Relaxed structures from a DFT study of gaseous MgMe(OH); name: hydroxo(methyl)magnesium

They can include metastable forms and fragments. An ion may have rearranged or come apart. Learned potentials proposed many of the starting structures.

The neutral form of MgMe(OH) (1 C, 4 H, 1 Mg and 1 O atoms, singlet), relaxed in ωB97X-D3(BJ):
7
pbc="F F F"
Mg -0.133 -0.002 0.705
C 0.245 0.007 -1.333
H -0.679 -0.051 -1.917
H 0.87 -0.841 -1.634
H 0.766 0.918 -1.645
O -0.465 -0.003 2.443
H -0.605 -0.028 3.38

The cation of MgMe(OH) (1 C, 4 H, 1 Mg and 1 O atoms, charge +1, doublet), relaxed in ωB97X-D3(BJ):
7
pbc="F F F"
Mg -0.442 0.584 0.229
C 0.863 -1.234 -0.454
H 1.807 -0.689 -0.474
H 0.346 -1.42 -1.396
H 0.654 -1.886 0.394
O -1.331 1.967 0.711
H -1.897 2.678 0.989

The anion of MgMe(OH) (1 C, 4 H, 1 Mg and 1 O atoms, charge -1, doublet), relaxed in ωB97X-D3(BJ):
7
pbc="F F F"
Mg 0.48 -0.244 0.862
C 0.253 -0.005 -1.249
H -0.8 0.165 -1.515
H 0.599 -0.884 -1.809
H 0.828 0.855 -1.62
O -0.776 0.123 2.201
H -0.584 -0.011 3.129
